Relaxed structures: Fm-3m NaCl(100) on P213 ZrOS(100)

2 cells of NaCl(100) on 1 of ZrOS(100), with [010] along [010]; the film is strained by +2.8% and +2.8% in the plane and −0.9% along its normal. The learned potential PET-MAD placed the film on the substrate, for up to three pairs of terminations. DFT then relaxed up to 6 Å on each side of the interface, with the rest of the substrate held and the rest of the film rigid, and the same atoms of each slab alone.

The slab of P213 ZrOS(100) alone (14 O, 14 S and 14 Zr atoms), relaxed in r2SCAN+rVV10:
42
Lattice="5.708 0 0 0 5.708 0 0 0 32" pbc="T T F"
O 0.837 0.576 6.858
Zr 4.854 1.415 7.027
S 3.427 5.129 6.957
O 3.295 2.33 8.007
S 0.43 3.29 7.964
Zr 1.885 0.961 8.497
Zr 3.895 3.849 9.271
S 5.213 0.503 9.721
O 2.337 5.128 9.796
S 2.393 2.365 10.817
O 5.17 3.416 10.866
Zr 1.05 4.66 11.334
Zr 4.686 1.832 12.123
O 0.54 0.54 12.605
S 3.327 5.235 12.672
S 0.473 3.327 13.618
O 3.394 2.314 13.685
Zr 1.832 1.022 14.168
Zr 3.876 3.876 14.977
S 5.235 0.473 15.526
O 2.314 5.168 15.459
S 2.381 2.381 16.472
O 5.168 3.394 16.539
Zr 1.022 4.686 17.022
Zr 4.686 1.832 17.831
O 0.54 0.54 18.313
S 3.327 5.235 18.38
S 0.473 3.327 19.326
O 3.394 2.314 19.393
Zr 1.832 1.022 19.876
Zr 3.907 3.899 20.681
O 2.319 5.144 21.127
S 5.247 0.483 21.181
O 5.198 3.427 22.205
S 2.363 2.352 22.274
Zr 1.048 4.713 22.734
Zr 4.743 1.889 23.517
O 0.451 0.524 23.983
S 3.29 5.269 24.042
Zr 2.008 1.443 24.973
S 0.578 3.425 25.036
O 3.677 2.311 25.133

The slab of P213 ZrOS(100) alone (14 O, 14 S and 14 Zr atoms), relaxed in r2SCAN+rVV10:
42
Lattice="5.708 0 0 0 5.708 0 0 0 33.6" pbc="T T F"
S 2.578 2.355 7.273
O 5.412 3.293 7.431
Zr 1.189 4.28 8.116
Zr 4.662 1.896 8.664
O 0.548 0.471 8.935
S 3.433 5.222 9.187
O 3.439 2.306 10.284
S 0.511 3.268 10.275
Zr 1.829 0.99 10.57
Zr 3.849 3.899 11.547
S 5.26 0.463 12.025
O 2.299 5.192 11.951
S 2.381 2.381 12.993
O 5.168 3.394 13.06
Zr 1.022 4.686 13.543
Zr 4.686 1.832 14.352
O 0.54 0.54 14.834
S 3.327 5.235 14.901
S 0.473 3.327 15.847
O 3.394 2.314 15.914
Zr 1.832 1.022 16.396
Zr 3.876 3.876 17.206
O 2.314 5.168 17.688
S 5.235 0.473 17.755
S 2.381 2.381 18.701
O 5.168 3.394 18.768
Zr 1.022 4.686 19.25
Zr 4.686 1.832 20.06
O 0.54 0.54 20.542
S 3.327 5.235 20.609
S 0.451 3.319 21.576
O 3.406 2.333 21.654
Zr 1.853 1.043 22.062
Zr 3.88 3.838 23.033
S 5.192 0.418 23.34
O 2.272 5.149 23.308
S 2.282 2.351 24.419
O 5.166 3.319 24.665
Zr 1.05 4.748 24.927
Zr 4.54 1.435 25.527
O 0.302 0.414 26.18
S 3.156 5.199 26.273

The slab of P213 ZrOS(100) alone (14 O, 14 S and 14 Zr atoms), relaxed in r2SCAN+rVV10:
42
Lattice="5.708 0 0 0 5.708 0 0 0 34.56" pbc="T T F"
S 5.55 0.614 6.912
O 5.296 3.346 7.929
Zr 0.767 4.808 8.463
Zr 4.797 1.88 9.09
S 3.228 5.301 9.443
O 0.475 0.588 9.819
O 3.336 2.386 10.562
S 0.463 3.357 10.723
Zr 1.879 1.055 11.215
Zr 3.884 3.859 11.955
O 2.33 5.158 12.439
S 5.209 0.477 12.556
S 2.381 2.381 13.472
O 5.168 3.394 13.539
Zr 1.022 4.686 14.022
Zr 4.686 1.832 14.831
O 0.54 0.54 15.313
S 3.327 5.235 15.38
S 0.473 3.327 16.326
O 3.394 2.314 16.393
Zr 1.832 1.022 16.876
Zr 3.876 3.876 17.685
S 5.235 0.473 18.234
O 2.314 5.168 18.167
S 2.381 2.381 19.18
O 5.168 3.394 19.247
Zr 1.022 4.686 19.73
Zr 4.686 1.832 20.539
O 0.54 0.54 21.021
S 3.327 5.235 21.088
S 0.491 3.327 22.004
O 3.371 2.313 22.114
Zr 1.824 1.004 22.606
Zr 3.833 3.908 23.353
S 5.238 0.499 23.837
O 2.356 5.222 23.981
O 5.247 3.428 24.741
S 2.488 2.429 25.106
Zr 0.905 4.724 25.485
Zr 4.934 1.961 26.12
O 0.393 0.49 26.632
S 0.179 3.466 27.645
